Relaxed crystal structures

Mg3Ga3N5 (R3m), relaxed in HSE06:
{"group": "R3m", "cell": {"a": 3.313, "c": 40.84}, "sites": [["Mg", "3a", 0, 0, 0.6926], ["Mg", "3a", 0, 0, 0.1999], ["Mg", "3a", 0, 0, 0.3109], ["Ga", "3a", 0, 0, 0.0889], ["Ga", "3a", 0, 0, 0.8168], ["Ga", "3a", 0, 0, 0.915], ["N", "3a", 0, 0, 0.0011], ["N", "3a", 0, 0, 0.7433], ["N", "3a", 0, 0, 0.1385], ["N", "3a", 0, 0, 0.8656], ["N", "3a", 0, 0, 0.2594]]}

Mg3Ga3N5 (P2/m), relaxed in HSE06:
{"group": "P2/m", "cell": {"a": 5.771, "b": 3.298, "c": 13.77, "beta": 98.01}, "sites": [["N", "1a", 0, 0, 0], ["N", "1e", 0.5, 0.5, 0], ["Mg", "2m", 0.6911, 0, 0.0706], ["Mg", "2n", 0.19, 0.5, 0.0743], ["N", "2m", 0.7409, 0, 0.2217], ["N", "2n", 0.243, 0.5, 0.2299], ["Ga", "2m", 0.0793, 0, 0.2617], ["Ga", "2n", 0.5922, 0.5, 0.2593], ["N", "2m", 0.1202, 0, 0.411], ["N", "2n", 0.6462, 0.5, 0.4062], ["Ga", "2m", 0.8068, 0, 0.4346], ["Mg", "2n", 0.3061, 0.5, 0.4135]]}

Mg3Ga3N5 (R-3m), relaxed in HSE06:
{"group": "R-3m", "cell": {"a": 6.645, "c": 40.845}, "sites": [["Mg", "18h", 0.4945, 0.5055, 0.6928], ["Mg", "18h", 0.5015, 0.4985, 0.8082], ["Ga", "6c", 0, 0, 0.6895], ["Ga", "6c", 0, 0, 0.0899], ["Ga", "18h", 0.5002, 0.4998, 0.0879], ["Ga", "6c", 0, 0, 0.8127], ["N", "3a", 0, 0, 0], ["N", "9e", 0.5, 0, 0], ["N", "6c", 0, 0, 0.7358], ["N", "18h", 0.4995, 0.5005, 0.7417], ["N", "6c", 0, 0, 0.1371], ["N", "18h", 0.5076, 0.4924, 0.1348]]}

Li3Ga2N3 (R-3m), relaxed in HSE06:
{"group": "R-3m", "cell": {"a": 3.279, "c": 24.595}, "sites": [["Li", "3b", 0, 0, 0.5], ["Li", "6c", 0, 0, 0.3139], ["Ga", "6c", 0, 0, 0.0823], ["N", "3a", 0, 0, 0], ["N", "6c", 0, 0, 0.2285]]}

Li3Ga2N3 (P3m1), relaxed in HSE06:
{"group": "P3m1", "cell": {"a": 3.293, "c": 8.444}, "sites": [["Li", "1b", "1/3", "2/3", 0.059], ["Li", "1c", "2/3", "1/3", 0.9468], ["Li", "1c", "2/3", "1/3", 0.4738], ["Ga", "1a", 0, 0, 0.2408], ["Ga", "1a", 0, 0, 0.7591], ["N", "1a", 0, 0, 0.008], ["N", "1b", "1/3", "2/3", 0.316], ["N", "1c", "2/3", "1/3", 0.7071]]}

Li3Ga2N3 (R-3m), relaxed in HSE06:
{"group": "R-3m", "cell": {"a": 3.324, "c": 26.5}, "sites": [["Li", "3b", 0, 0, 0.5], ["Li", "6c", 0, 0, 0.351], ["Ga", "6c", 0, 0, 0.0762], ["N", "3a", 0, 0, 0], ["N", "6c", 0, 0, 0.4285]]}

Li3Ga3N4 (I-42m), relaxed in HSE06:
{"group": "I-42m", "cell": {"a": 4.591, "c": 9.416}, "sites": [["Li", "2a", 0, 0, 0], ["Li", "4c", 0, 0.5, 0], ["Ga", "2b", 0, 0, 0.5], ["Ga", "4d", 0, 0.5, 0.25], ["N", "8i", 0.2589, 0.2589, 0.1243]]}

Li3Ga3N4 (R3m), relaxed in HSE06:
{"group": "R3m", "cell": {"a": 6.518, "c": 16.334}, "sites": [["Li", "3a", 0, 0, 0.995], ["Li", "3a", 0, 0, 0.5156], ["Ga", "9b", 0.501, 0.499, 0.9949], ["Ga", "9b", 0.4969, 0.5031, 0.5173], ["Li", "3a", 0, 0, 0.7546], ["Li", "9b", 0.4986, 0.5014, 0.7566], ["N", "3a", 0, 0, 0.1399], ["N", "9b", 0.5063, 0.4937, 0.1293], ["N", "3a", 0, 0, 0.636], ["N", "9b", 0.5027, 0.4973, 0.6345]]}

Li3Ga5N6 (R3m), relaxed in HSE06:
{"group": "R3m", "cell": {"a": 6.488, "c": 24.108}, "sites": [["Li", "3a", 0, 0, 0.6874], ["Li", "3a", 0, 0, 0.499], ["Li", "3a", 0, 0, 0.0984], ["Li", "9b", 0.5082, 0.4918, 0.1], ["Ga", "9b", 0.5027, 0.4973, 0.7041], ["Ga", "9b", 0.504, 0.496, 0.4981], ["Ga", "3a", 0, 0, 0.933], ["Ga", "9b", 0.5028, 0.4972, 0.9378], ["N", "3a", 0, 0, 0.0158], ["N", "9b", 0.4957, 0.5043, 0.0189], ["N", "3a", 0, 0, 0.8065], ["N", "9b", 0.4929, 0.5071, 0.7938], ["N", "3a", 0, 0, 0.5823], ["N", "9b", 0.502, 0.498, 0.5778]]}

Li3Ga3N4 (R3m), relaxed in r2SCAN:
{"group": "R3m", "cell": {"a": 3.258, "c": 32.547}, "sites": [["Li", "3a", 0, 0, 0.0661], ["Li", "3a", 0, 0, 0.7634], ["Li", "3a", 0, 0, 0.4711], ["Ga", "3a", 0, 0, 0.3518], ["Ga", "3a", 0, 0, 0.1938], ["Ga", "3a", 0, 0, 0.9392], ["N", "3a", 0, 0, -0.0014], ["N", "3a", 0, 0, 0.4112], ["N", "3a", 0, 0, 0.8377], ["N", "3a", 0, 0, 0.2532]]}

Li3Ga2N3 (P63mc), relaxed in HSE06:
{"group": "P6_3mc", "cell": {"a": 3.282, "c": 16.476}, "sites": [["Li", "2a", 0, 0, 0.1323], ["Li", "2b", "1/3", "2/3", 0.692], ["Li", "2b", "1/3", "2/3", 0.2721], ["Ga", "2b", "1/3", "2/3", 0.0375], ["Ga", "2a", 0, 0, 0.382], ["N", "2a", 0, 0, -0.0013], ["N", "2b", "1/3", "2/3", 0.1542], ["N", "2b", "1/3", "2/3", 0.8373]]}

Li3Ga2N3 (P3m1), relaxed in r2SCAN:
{"group": "P3m1", "cell": {"a": 6.613, "c": 8.139}, "sites": [["Li", "1a", 0, 0, 0.257], ["Li", "3d", 0.4942, 0.5058, 0.2373], ["Li", "3d", 0.1728, 0.8272, 0.3841], ["Li", "1b", "1/3", "2/3", 0.5317], ["Li", "3d", 0.8576, 0.1424, 0.5564], ["Li", "1a", 0, 0, 0.769], ["Ga", "1b", "1/3", "2/3", 0.0497], ["Ga", "3d", 0.8347, 0.1653, 0.0536], ["Ga", "1c", "2/3", "1/3", 0.393], ["Ga", "3d", 0.493, 0.507, 0.7376], ["N", "1a", 0, 0, 0.0087], ["N", "3d", 0.5017, 0.4983, -0.0209], ["N", "1b", "1/3", "2/3", 0.2857], ["N", "3d", 0.8268, 0.1732, 0.3031], ["N", "1c", "2/3", "1/3", 0.6437], ["N", "3d", 0.1736, 0.8264, 0.6485]]}

Li6Ga5N7 (R3m), relaxed in r2SCAN:
{"group": "R3m", "cell": {"a": 3.27, "c": 57.272}, "sites": [["Li", "3a", 0, 0, 0.0384], ["Li", "3a", 0, 0, 0.3892], ["Li", "3a", 0, 0, 0.7457], ["Li", "3a", 0, 0, 0.1827], ["Li", "3a", 0, 0, 0.8668], ["Li", "3a", 0, 0, 0.5566], ["Ga", "3a", 0, 0, 0.678], ["Ga", "3a", 0, 0, 0.1107], ["Ga", "3a", 0, 0, 0.4889], ["Ga", "3a", 0, 0, 0.255], ["Ga", "3a", 0, 0, 0.9663], ["N", "3a", 0, 0, 0], ["N", "3a", 0, 0, 0.7117], ["N", "3a", 0, 0, 0.4311], ["N", "3a", 0, 0, 0.1443], ["N", "3a", 0, 0, 0.5226], ["N", "3a", 0, 0, 0.9086], ["N", "3a", 0, 0, 0.2887]]}

Li3Ga5N6 (Cm), relaxed in HSE06:
{"group": "Cm", "cell": {"a": 11.21, "b": 6.517, "c": 8.223, "beta": 102.72}, "sites": [["Li", "2a", 0.337, 0, 0.02], ["Li", "2a", 0.2545, 0, 0.5068], ["Li", "2a", 0.0648, 0, 0.3002], ["Li", "2a", 0.5201, 0, 0.2678], ["Li", "4b", 0.7993, 0.3058, 0.2835], ["Ga", "2a", 0.8491, 0, 0.1105], ["Ga", "4b", 0.6009, 0.2402, 0.0984], ["Ga", "2a", 0.7415, 0, 0.4636], ["Ga", "4b", 0.5003, 0.2431, 0.4827], ["Ga", "2a", 0.9658, 0, 0.7932], ["Ga", "2a", 0.4652, 0, 0.7913], ["Ga", "4b", 0.7194, 0.2496, 0.7999], ["N", "2a", 0.008, 0, 0.0437], ["N", "2a", 0.5102, 0, 0.0329], ["N", "4b", 0.7568, 0.2414, 0.0448], ["N", "2a", 0.4067, 0, 0.4101], ["N", "2a", 0.8997, 0, 0.3772], ["N", "4b", 0.6408, 0.2387, 0.3643], ["N", "2a", 0.2903, 0, 0.7448], ["N", "2a", 0.786, 0, 0.71], ["N", "4b", 0.5397, 0.2535, 0.7217]]}

Li3Ga7N8 (Pmc21), relaxed in r2SCAN:
{"group": "Pmc2_1", "cell": {"a": 3.202, "b": 5.593, "c": 21.865}, "sites": [["Li", "2a", 0, -0.0006, 0], ["Li", "2a", 0, 0.3093, 0.088], ["Li", "2b", 0.5, 0.8675, 0.0836], ["Ga", "2b", 0.5, 0.5127, 0.0081], ["Ga", "2a", 0, 0.666, 0.1694], ["Ga", "2b", 0.5, 0.1658, 0.1733], ["Ga", "2a", 0, -0.0024, 0.2895], ["Ga", "2b", 0.5, 0.4999, 0.2891], ["Ga", "2a", 0, 0.6676, 0.4065], ["Ga", "2b", 0.5, 0.1632, 0.4093], ["N", "2a", 0, 0.3389, -0.0029], ["N", "2b", 0.5, 0.8342, -0.0036], ["N", "2a", 0, 0.0009, 0.1396], ["N", "2b", 0.5, 0.4957, 0.1355], ["N", "2a", 0, 0.6655, 0.2589], ["N", "2b", 0.5, 0.1671, 0.2612], ["N", "2a", 0, -0.0029, 0.378], ["N", "2b", 0.5, 0.4989, 0.378]]}

Li3Ga5N6 (Cm), relaxed in HSE06:
{"group": "Cm", "cell": {"a": 11.218, "b": 6.502, "c": 8.866, "beta": 115.22}, "sites": [["Li", "2a", 0.69, 0, 0.07], ["Li", "2a", 1.0036, 0, 0.521], ["Li", "2a", 0.0941, 0, 0.3196], ["Li", "2a", 0.6169, 0, 0.2905], ["Li", "4b", 0.3506, 0.2974, 0.306], ["Ga", "2a", 0.2087, 0, 0.1186], ["Ga", "4b", 0.4554, 0.2421, 0.1185], ["Ga", "2a", 0.4982, 0, 0.4867], ["Ga", "4b", 0.7479, 0.2422, 0.5017], ["Ga", "2a", 0.4361, 0, 0.8119], ["Ga", "2a", 0.9373, 0, 0.8111], ["Ga", "4b", 0.6864, 0.2541, 0.8196], ["N", "2a", 0.0199, 0, 0.0657], ["N", "2a", 0.5144, 0, 0.0514], ["N", "4b", 0.273, 0.2469, 0.0646], ["N", "2a", 0.8025, 0, 0.4233], ["N", "2a", 0.2968, 0, 0.3979], ["N", "4b", 0.5483, 0.2382, 0.3844], ["N", "2a", 0.0842, 0, 0.7585], ["N", "2a", 0.5772, 0, 0.7327], ["N", "4b", 0.8269, 0.2507, 0.741]]}

Li3Ga5N6 (Cm), relaxed in HSEsol:
{"group": "Cm", "cell": {"a": 11.139, "b": 6.456, "c": 8.8, "beta": 115.23}, "sites": [["Li", "2a", 0.69, 0, 0.07], ["Li", "2a", 0.0038, 0, 0.5202], ["Li", "2a", 0.0941, 0, 0.3188], ["Li", "2a", 0.6168, 0, 0.2899], ["Li", "4b", 0.3505, 0.2969, 0.3056], ["Ga", "2a", 0.2085, 0, 0.1184], ["Ga", "4b", 0.4554, 0.2423, 0.1183], ["Ga", "2a", 0.4981, 0, 0.4861], ["Ga", "4b", 0.7477, 0.2425, 0.5011], ["Ga", "2a", 0.436, 0, 0.8114], ["Ga", "2a", 0.937, 0, 0.8106], ["Ga", "4b", 0.6862, 0.2539, 0.819], ["N", "2a", 0.0197, 0, 0.065], ["N", "2a", 0.5142, 0, 0.0509], ["N", "4b", 0.2729, 0.2468, 0.064], ["N", "2a", 0.8025, 0, 0.4231], ["N", "2a", 0.2966, 0, 0.3971], ["N", "4b", 0.5482, 0.2381, 0.3838], ["N", "2a", 0.0841, 0, 0.7582], ["N", "2a", 0.577, 0, 0.7319], ["N", "4b", 0.8267, 0.2507, 0.7405]]}

Li3Ga6N7 (R-3m), relaxed in HSE06:
{"group": "R-3m", "cell": {"a": 3.239, "c": 55.263}, "sites": [["Li", "3b", 0, 0, 0.5], ["Li", "6c", 0, 0, 0.3247], ["Ga", "6c", 0, 0, 0.0369], ["Ga", "6c", 0, 0, 0.25], ["Ga", "6c", 0, 0, 0.129], ["N", "3a", 0, 0, 0], ["N", "6c", 0, 0, 0.2872], ["N", "6c", 0, 0, 0.0919], ["N", "6c", 0, 0, 0.1943]]}
